Relaxed crystal structures

Na3AgSn (P-6m2), relaxed in r2SCAN+rVV10:
{"group": "P-6m2", "cell": {"a": 4.892, "c": 6.94}, "sites": [["Sn", "1a", 0, 0, 0], ["Ag", "1c", "1/3", "2/3", 0], ["Na", "1b", 0, 0, 0.5], ["Na", "2i", "2/3", "1/3", 0.2164]]}

Na3AgSn (R3m), relaxed in r2SCAN+rVV10:
{"group": "R3m", "cell": {"a": 5.07, "c": 15.834}, "sites": [["Sn", "3a", 0, 0, 0], ["Ag", "3a", 0, 0, 0.3725], ["Na", "3a", 0, 0, 0.1933], ["Na", "3a", 0, 0, 0.5904], ["Na", "3a", 0, 0, 0.7764]]}

Li3CuSn (R3m), relaxed in r2SCAN+rVV10:
{"group": "R3m", "cell": {"a": 4.461, "c": 13.665}, "sites": [["Sn", "3a", 0, 0, 0], ["Cu", "3a", 0, 0, 0.3794], ["Li", "3a", 0, 0, 0.1979], ["Li", "3a", 0, 0, 0.5865], ["Li", "3a", 0, 0, 0.7797]]}

Cd3SnTe (R3m), relaxed in r2SCAN+rVV10:
{"group": "R3m", "cell": {"a": 4.707, "c": 23.769}, "sites": [["Sn", "3a", 0, 0, 0], ["Te", "3a", 0, 0, 0.5042], ["Cd", "3a", 0, 0, 0.1233], ["Cd", "3a", 0, 0, 0.3717], ["Cd", "3a", 0, 0, 0.6243]]}

Mg3SnO (Pm-3m), relaxed in r2SCAN+rVV10:
{"group": "Pm-3m", "cell": {"a": 4.332}, "sites": [["Mg", "3c", 0, 0.5, 0.5], ["Sn", "1a", 0, 0, 0], ["O", "1b", 0.5, 0.5, 0.5]]}

Li3AuSn (R3m), relaxed in r2SCAN+rVV10:
{"group": "R3m", "cell": {"a": 4.575, "c": 13.502}, "sites": [["Sn", "3a", 0, 0, 0], ["Au", "3a", 0, 0, 0.2053], ["Li", "3a", 0, 0, 0.3985], ["Li", "3a", 0, 0, 0.5946], ["Li", "3a", 0, 0, 0.8002]]}

Li3AuSn (R3m), relaxed in r2SCAN+rVV10:
{"group": "R3m", "cell": {"a": 4.599, "c": 13.746}, "sites": [["Sn", "3a", 0, 0, 0], ["Au", "3a", 0, 0, 0.3917], ["Li", "3a", 0, 0, 0.1993], ["Li", "3a", 0, 0, 0.5901], ["Li", "3a", 0, 0, 0.7852]]}

Mg3SnTe (P3m1), relaxed in r2SCAN+rVV10:
{"group": "P3m1", "cell": {"a": 4.652, "c": 7.454}, "sites": [["Mg", "1a", 0, 0, 0.01], ["Sn", "1b", "1/3", "2/3", 0.1417], ["Te", "1c", "2/3", "1/3", 0.6638], ["Mg", "1b", "1/3", "2/3", 0.53], ["Mg", "1c", "2/3", "1/3", 0.2658]]}

Cd3SnTe (P3m1), relaxed in r2SCAN+rVV10:
{"group": "P3m1", "cell": {"a": 4.562, "c": 7.668}, "sites": [["Cd", "1a", 0, 0, 0.02], ["Sn", "1b", "1/3", "2/3", 0.1901], ["Te", "1c", "2/3", "1/3", 0.7534], ["Cd", "1b", "1/3", "2/3", 0.5755], ["Cd", "1c", "2/3", "1/3", 0.3462]]}
